Relaxed structures from a DFT study of Cl substituting for Al at the coincidence interface of Al3Sc(111) with O-terminated α-quartz SiO2(0001)

They can include metastable forms and reference structures, such as a clean host or a free molecule. Learned potentials proposed many of the starting structures, and made any amorphous part.

A slab (Al59ClO48Sc20Si20, net moment 1.6 μB), relaxed in r2SCAN with the first 24 atoms held:
148
Lattice="8.6688 5.0049 0 -8.6688 5.0049 0 0 0 38.53" pbc="T T F"
Si -1.861 3.516 15.063
Si -6.321 6.066 15.087
Si 2.376 6.011 15.206
Si -1.43 8.113 15.268
O 2.099 2.583 15.479
O -2.145 4.993 15.578
O 1.904 7.372 15.944
O 7.324 4.431 16.205
O -1.459 2.54 16.318
O -6.461 5.19 16.513
O -0.917 7.055 16.489
O 2.559 5.065 16.567
Al 2.22 3.282 17.142
Al -2.137 5.674 17.226
Al 2.312 8.431 17.369
Sc 6.624 5.895 17.591
Al -0.446 3.307 17.721
Sc 0.767 5.935 17.681
Al -0.732 8.459 17.805
Al 0.95 0.931 17.948
Al -3.807 3.241 17.94
Al 5.022 3.236 17.925
Al 3.835 5.717 17.895
Sc -4.898 5.806 17.953
O -3.616 6.887 6.502
O 5.622 6.512 6.594
O 0.323 4.585 6.684
O 1.124 9.079 6.745
O 3.018 3.182 7.552
O 6.416 5.551 7.618
O 1.831 8.019 7.739
Si -4.368 7.157 7.884
O 1.751 2.621 8.004
Si 0.682 3.916 8.086
Si 5.182 6.47 8.15
Si 0.672 9.012 8.296
O 3.82 5.803 8.623
O -4.994 5.878 8.666
O -0.739 8.429 8.752
O -0.549 3.217 8.882
O -3.352 7.868 8.944
O 1.307 5.029 9.094
O -3.137 2.674 9.154
O -7.523 5.138 9.35
Si 2.668 5.578 9.721
Si -2.023 8.302 9.712
Si -6.057 5.649 9.84
Si -1.784 3.175 9.889
O 2.305 6.989 10.436
O -2.106 4.62 10.539
O 6.356 4.72 10.456
O 2.457 1.958 10.776
O -5.456 4.48 10.801
O 3.227 4.531 10.846
O -1.65 7.22 10.865
O -1.449 2.136 11.101
Si 2.853 8.083 11.473
Si 6.972 5.642 11.627
Si -1.725 5.784 11.574
Si 2.835 3.216 11.693
O 8.357 4.977 12.121
O 4.175 7.497 12.188
O -0.291 5.448 12.253
O 1.542 3.553 12.6
O 1.723 8.306 12.618
O 4.068 2.842 12.693
O -2.841 5.858 12.76
O 5.951 5.703 12.911
Si 0.579 9.247 13.227
Si 0.431 4.46 13.298
Si 4.847 6.761 13.435
Si -3.778 6.827 13.635
O -0.648 3.488 14
O -7.424 5.407 14.133
O -0.359 8.246 14.097
O 3.714 5.997 14.336
O -3.177 2.854 14.414
O 1.112 5.4 14.446
O -4.817 5.903 14.5
O -2.871 7.712 14.686
Sc -2.068 4.221 19.994
Al 2.333 6.654 20.02
Sc 0.825 9.115 20.047
Al -0.648 1.692 20.106
Al 0.846 4.216 20.102
Al 6.564 4.19 20.08
Al -0.623 6.665 20.105
Al 2.267 1.637 20.178
Al -4.954 4.17 20.239
Al 5.189 6.649 20.174
Al -3.531 6.697 20.223
Sc 3.684 4.129 20.253
Al -2.067 2.507 22.467
Sc 0.822 2.509 22.481
Al 3.713 2.481 22.54
Al -6.417 4.989 22.502
Al -3.507 4.983 22.505
Al -0.635 5.008 22.459
Al 2.241 5.009 22.501
Al 5.154 5.006 22.537
Al 8.047 5.012 22.478
Sc -2.064 7.522 22.487
Al 0.814 7.503 22.473
Sc 3.698 7.48 22.507
Al 0.813 0.839 24.847
Al -0.632 3.34 24.847
Al -3.519 3.336 24.854
Al 2.254 3.339 24.868
Al 5.155 3.337 24.874
Sc -4.966 5.836 24.875
Al -2.072 5.848 24.85
Sc 0.815 5.847 24.853
Al 3.707 5.839 24.879
Sc 6.597 5.842 24.862
Al -0.625 8.348 24.85
Al 2.256 8.342 24.856
Al -0.649 1.676 27.23
Al 2.266 1.672 27.223
Al -4.961 4.18 27.22
Sc -2.082 4.18 27.18
Al 0.796 4.186 27.231
Sc 3.7 4.174 27.241
Al 6.596 4.179 27.236
Al -3.529 6.678 27.237
Al -0.636 6.679 27.226
Al 2.251 6.672 27.231
Sc 0.816 9.189 27.209
Al 5.158 6.671 27.253
Sc 0.817 2.472 29.529
Al -6.393 4.982 29.583
Al -3.478 4.993 29.61
Al 2.166 5.003 29.637
Sc -2.09 7.527 29.568
Sc 3.691 7.535 29.553
Al -2.065 2.51 29.66
Al 3.754 2.535 29.676
Al -0.631 4.996 29.66
Al 7.973 5.052 29.694
Al 0.772 7.48 29.675
Al 5.13 5.052 29.776
Al 0.889 0.693 31.873
Al 2.349 3.282 31.857
Al 3.399 5.84 31.893
Al 2.12 8.297 31.892
Al -0.579 8.392 31.854
Sc -4.917 5.758 31.968
Sc 5.212 3.487 32.376
Cl -3.585 6.539 33.917

A slab (Al60O48Sc20Si20, net moment 1.6 μB), relaxed in r2SCAN with the first 24 atoms held:
148
Lattice="8.6688 5.0049 0 -8.6688 5.0049 0 0 0 38.53" pbc="T T F"
Si -1.861 3.516 15.063
Si -6.321 6.066 15.087
Si 2.376 6.011 15.206
Si -1.43 8.113 15.268
O 2.099 2.583 15.479
O -2.145 4.993 15.578
O 1.904 7.372 15.944
O 7.324 4.431 16.205
O -1.459 2.54 16.318
O -6.461 5.19 16.513
O -0.917 7.055 16.489
O 2.559 5.065 16.567
Al 2.22 3.282 17.142
Al -2.137 5.674 17.226
Al 2.312 8.431 17.369
Sc 6.624 5.895 17.591
Al -0.446 3.307 17.721
Sc 0.767 5.935 17.681
Al -0.732 8.459 17.805
Al 0.95 0.931 17.948
Al -3.807 3.241 17.94
Al 5.022 3.236 17.925
Al 3.835 5.717 17.895
Sc -4.898 5.806 17.953
O -3.624 6.889 6.497
O 5.614 6.521 6.591
O 0.319 4.588 6.687
O 1.131 9.074 6.746
O 3.016 3.186 7.556
O 6.411 5.556 7.609
O 1.835 8.016 7.744
Si -4.37 7.159 7.883
O 1.749 2.621 8.003
Si 0.68 3.916 8.086
Si 5.179 6.473 8.148
Si 0.675 9.011 8.296
O 3.818 5.802 8.624
O -4.994 5.88 8.665
O -0.739 8.432 8.748
O -0.55 3.215 8.883
O -3.35 7.869 8.941
O 1.305 5.028 9.095
O -3.138 2.673 9.156
O -7.522 5.138 9.35
Si 2.667 5.578 9.721
Si -2.021 8.302 9.71
Si -6.055 5.65 9.839
Si -1.785 3.174 9.89
O 2.304 6.989 10.437
O -2.106 4.619 10.539
O 6.356 4.719 10.455
O 2.458 1.958 10.776
O -5.456 4.48 10.8
O 3.226 4.532 10.847
O -1.649 7.219 10.862
O -1.449 2.135 11.102
Si 2.853 8.083 11.473
Si 6.971 5.641 11.628
Si -1.724 5.784 11.573
Si 2.835 3.217 11.694
O 8.356 4.976 12.12
O 4.175 7.496 12.188
O -0.291 5.449 12.254
O 1.541 3.553 12.599
O 1.724 8.306 12.618
O 4.067 2.843 12.694
O -2.842 5.86 12.758
O 5.951 5.702 12.911
Si 0.579 9.247 13.227
Si 0.431 4.46 13.298
Si 4.848 6.76 13.435
Si -3.779 6.827 13.635
O -0.648 3.489 14
O -7.425 5.407 14.133
O -0.358 8.246 14.097
O 3.714 5.998 14.336
O -3.177 2.853 14.413
O 1.112 5.4 14.446
O -4.817 5.903 14.5
O -2.871 7.712 14.687
Sc -2.069 4.22 19.998
Al 2.332 6.655 20.02
Sc 0.826 9.115 20.047
Al -0.649 1.691 20.106
Al 0.845 4.215 20.101
Al 6.564 4.19 20.081
Al -0.625 6.666 20.103
Al 2.266 1.638 20.178
Al -4.954 4.17 20.238
Al 5.188 6.649 20.174
Al -3.531 6.697 20.224
Sc 3.683 4.13 20.252
Al -2.066 2.507 22.469
Sc 0.821 2.506 22.481
Al 3.711 2.48 22.538
Al -6.418 4.989 22.503
Al -3.504 4.981 22.506
Al -0.635 5.005 22.463
Al 2.239 5.008 22.503
Al 5.155 5.007 22.535
Al 8.048 5.009 22.479
Sc -2.064 7.521 22.484
Al 0.815 7.501 22.472
Sc 3.698 7.481 22.508
Al -2.071 5.844 24.848
Al -0.619 8.348 24.843
Al 0.812 0.84 24.852
Al -3.516 3.335 24.859
Al -0.628 3.336 24.856
Al 2.25 3.336 24.87
Al 5.15 3.337 24.865
Sc -4.97 5.832 24.872
Sc 0.814 5.84 24.86
Al 3.707 5.841 24.876
Sc 6.599 5.845 24.857
Al 2.256 8.337 24.858
Al -0.641 1.682 27.243
Al 2.258 1.667 27.237
Al -4.96 4.17 27.212
Sc -2.076 4.184 27.206
Al 0.803 4.172 27.247
Sc 3.697 4.169 27.234
Al 6.593 4.188 27.204
Al -3.535 6.671 27.215
Al -0.622 6.669 27.215
Al 2.26 6.67 27.225
Al 5.163 6.671 27.248
Sc 0.812 9.189 27.22
Sc -2.082 7.536 29.466
Sc 3.705 7.537 29.549
Sc 0.822 2.455 29.587
Al -6.396 4.971 29.604
Al -3.466 4.983 29.605
Al 2.175 4.998 29.648
Al 0.8 7.495 29.637
Al -2.058 2.509 29.662
Al 3.753 2.532 29.667
Al -0.626 4.978 29.747
Al 5.119 5.058 29.733
Al 7.955 5.028 29.764
Al 0.877 0.657 31.932
Al 2.442 3.25 31.944
Al 3.434 5.829 31.874
Al -2.055 5.989 31.897
Al 2.129 8.247 31.901
Al -0.514 8.253 31.888
Sc -4.906 5.723 31.958
Sc 5.309 3.514 32.25

A slab (Al59ClO48Sc20Si20, net moment 1.6 μB), relaxed in r2SCAN with the first 24 atoms held:
148
Lattice="8.6688 5.0049 0 -8.6688 5.0049 0 0 0 38.53" pbc="T T F"
Si -1.861 3.516 15.063
Si -6.321 6.066 15.087
Si 2.376 6.011 15.206
Si -1.43 8.113 15.268
O 2.099 2.583 15.479
O -2.145 4.993 15.578
O 1.904 7.372 15.944
O 7.324 4.431 16.205
O -1.459 2.54 16.318
O -6.461 5.19 16.513
O -0.917 7.055 16.489
O 2.559 5.065 16.567
Al 2.22 3.282 17.142
Al -2.137 5.674 17.226
Al 2.312 8.431 17.369
Sc 6.624 5.895 17.591
Al -0.446 3.307 17.721
Sc 0.767 5.935 17.681
Al -0.732 8.459 17.805
Al 0.95 0.931 17.948
Al -3.807 3.241 17.94
Al 5.022 3.236 17.925
Al 3.835 5.717 17.895
Sc -4.898 5.806 17.953
O -3.625 6.89 6.497
O 5.613 6.521 6.591
O 0.319 4.588 6.686
O 1.131 9.073 6.747
O 3.016 3.186 7.557
O 6.41 5.556 7.609
O 1.834 8.016 7.745
Si -4.37 7.159 7.884
O 1.749 2.621 8.004
Si 0.679 3.916 8.086
Si 5.178 6.473 8.148
Si 0.674 9.011 8.296
O 3.817 5.802 8.624
O -4.995 5.879 8.665
O -0.74 8.432 8.748
O -0.551 3.216 8.883
O -3.351 7.868 8.942
O 1.304 5.028 9.096
O -3.139 2.673 9.156
O -7.523 5.138 9.35
Si 2.666 5.577 9.721
Si -2.022 8.302 9.71
Si -6.056 5.649 9.839
Si -1.786 3.174 9.89
O 2.303 6.988 10.437
O -2.107 4.619 10.539
O 6.356 4.719 10.455
O 2.458 1.957 10.777
O -5.456 4.479 10.799
O 3.226 4.531 10.846
O -1.648 7.219 10.862
O -1.45 2.135 11.102
Si 2.853 8.083 11.473
Si 6.971 5.641 11.628
Si -1.724 5.784 11.573
Si 2.835 3.216 11.694
O 8.357 4.976 12.12
O 4.175 7.496 12.188
O -0.291 5.448 12.253
O 1.541 3.552 12.6
O 1.724 8.306 12.619
O 4.067 2.843 12.693
O -2.841 5.861 12.759
O 5.951 5.702 12.911
Si 0.579 9.247 13.227
Si 0.431 4.46 13.298
Si 4.848 6.76 13.435
Si -3.778 6.827 13.635
O -0.648 3.489 14
O -7.425 5.407 14.133
O -0.359 8.246 14.097
O 3.714 5.997 14.337
O -3.177 2.854 14.413
O 1.112 5.4 14.445
O -4.817 5.903 14.5
O -2.872 7.712 14.687
Sc -2.069 4.223 19.996
Al 2.331 6.654 20.021
Sc 0.826 9.114 20.046
Al -0.651 1.691 20.105
Al 0.845 4.215 20.101
Al 6.564 4.191 20.079
Al -0.625 6.665 20.103
Al 2.267 1.638 20.178
Al -4.954 4.169 20.237
Al -3.532 6.698 20.223
Al 5.189 6.651 20.174
Sc 3.683 4.129 20.253
Al -2.067 2.506 22.466
Sc 0.822 2.508 22.483
Al 3.713 2.483 22.541
Al -6.418 4.991 22.502
Al -3.509 4.982 22.502
Al -0.633 5.006 22.458
Al 2.239 5.011 22.499
Al 5.155 5.01 22.533
Al 8.047 5.012 22.474
Sc -2.064 7.524 22.488
Al 0.814 7.503 22.475
Sc 3.694 7.483 22.509
Al 0.813 0.83 24.845
Al -0.626 3.336 24.845
Al -2.07 5.842 24.845
Sc 0.813 5.843 24.848
Al -3.528 3.334 24.851
Al 2.253 3.339 24.874
Al 5.156 3.334 24.87
Sc -4.967 5.834 24.866
Al 3.7 5.837 24.874
Sc 6.597 5.838 24.858
Al -0.621 8.345 24.852
Al 2.256 8.336 24.87
Al -0.637 1.677 27.215
Al 2.251 1.672 27.215
Al -4.971 4.178 27.217
Sc -2.079 4.169 27.168
Sc 3.693 4.165 27.242
Al 6.593 4.181 27.238
Al -3.521 6.665 27.21
Al -0.641 6.67 27.223
Al 2.253 6.673 27.241
Al 5.124 6.679 27.217
Sc 0.811 9.174 27.242
Al 0.808 4.206 27.264
Al -2.085 2.538 29.546
Al -3.476 4.985 29.549
Al 3.729 2.445 29.564
Sc 0.801 2.503 29.564
Al -6.422 4.992 29.607
Al -0.642 5.014 29.645
Al 5.064 5.024 29.636
Al 8.042 5.029 29.633
Sc -2.105 7.517 29.569
Sc 3.696 7.529 29.591
Al 0.774 7.386 29.714
Al 2.213 5.006 29.786
Al 2.401 3.147 31.876
Al 5.071 3.467 31.928
Sc -4.851 5.679 31.903
Sc 6.481 6.02 31.868
Al 1.882 8.492 31.864
Al 0.776 0.867 32.012
Al -0.751 8.553 31.976
Cl -4.811 3.339 33.111
